Crystal record: IrBi2O6 (Pc)

The starting structure is a guess, made by putting other elements into another crystal's structure, and relaxing or resizing it with learned potentials.

How was it computed?
Structure relaxed by r2SCAN in our DFT code. Relaxed separately: the machine-learned potential SevenNet-l3i5, the hybrid HSE06 (our DFT code) and the hybrid HISS (our DFT code).

Computing times, on virtual CPUs of a shared Intel Xeon server
Method | k-points | One run
r2SCAN (our DFT code) | 4×7×7 | 2 min on 8 CPUs
TASK (VASP) | 4×7×7 | not given
r2SCAN+D3(BJ)-ATM (our DFT code) | 4×7×7 | 73 s on 8 CPUs
HSE06 (our DFT code) | 4×7×7 | 5.7 min on 16 CPUs
HISS (our DFT code) | 4×7×7 | 6.4 min on 16 CPUs
SevenNet-l3i5 | n/a | 1.6 s on 1 CPU
One run is the wall time to compute the 18-atom cell from scratch, at fixed geometry with those k-points, plus any analysis of its bands, orbitals and charges, which differs between methods.

HSE06 tends to make a metal's bands too wide and its moments too large, so a GGA is often nearer to measurement. HISS tends to make a metal's bands too wide and its moments too large, so a GGA is often nearer to measurement. HISS is a doubly range-separated hybrid on PBE, with exact exchange only at middle range. The density of states is a broadened average over interpolated bands, and can be 20% or more from the value at the Fermi level itself.

Where are the atoms?
data_IrBi2O6
_symmetry_space_group_name_H-M 'Pc'
_symmetry_Int_Tables_number 7
_cell_length_a 8.776
_cell_length_b 5.219
_cell_length_c 5.233
_cell_angle_alpha 90
_cell_angle_beta 106.19
_cell_angle_gamma 90
loop_
_atom_site_label
_atom_site_fract_x
_atom_site_fract_y
_atom_site_fract_z
O1 0.8434 0.0109 0.1835
O2 0.8361 0.5106 0.1776
O3 0.5666 0.6808 0.3566
O4 0.3872 0.0553 0.455
O5 0.3041 0.4347 0.0359
O6 0.1185 0.1794 0.618
Ir1 0.3414 0.2494 0.7357
Bi1 0.9964 0.237 0.9866
Bi2 0.6774 0.2647 0.3361

What does the calculation predict?
Formation energy (eV/atom): r2SCAN gives −1.036, SevenNet-l3i5 gives −0.958, HSE06 gives −0.759
Bulk modulus (GPa): SevenNet-l3i5 gives 68
Density of states within 0.4 eV of E_F (states/eV per atom): r2SCAN gives 0.49, HSE06 gives 0.30, HISS gives 0.18

What is known of its stability?
At 0 K, SevenNet-l3i5 finds no imaginary vibration in a supercell of 72 atoms.